Relaxed surfaces of KTl3Cr2V2F2Cl10 (P1)

Miller indices refer to the conventional cell with roughly a = 3.7 Å, b = 14.2 Å, c = 8.8 Å, alpha = 90.0°, beta = 90.5°, gamma = 90.0°. A slab's termination, or an adsorbate's site, needn't be the most stable one. Unless it was free, the lattice is the bulk crystal's, which may come from another functional.

A (010) slab (10 Cl, 2 Cr, 2 F, 1 K, 3 Tl and 2 V atoms), relaxed in r2SCAN with the first 6 atoms held:
20
Lattice="3.8351 0 0 -0.1985 8.8594 0 0 0 28.244" pbc="T T F"
Cl 0.743 4.997 12.121
K 0.64 8.797 13.263
Cl 2.68 2.381 13.592
Cl 2.623 6.905 14.872
Tl 0.713 4.278 15.339
F 0.597 0.195 16.545
Cl 0.674 7.384 7.811
Tl 2.779 0.707 8.268
Cl 2.63 4.713 9.232
V 0.703 6.215 9.941
Cl 0.763 2.028 10.651
Cl 2.611 7.67 10.776
V 2.67 3.481 11.404
Cr 2.847 7.714 17.07
Cl 2.442 2.701 17.473
Cl 1.176 6.24 17.944
Cr 0.785 1.163 18.291
F 2.982 8.741 18.747
Tl 2.78 4.357 20.008
Cl 0.871 2.105 20.444
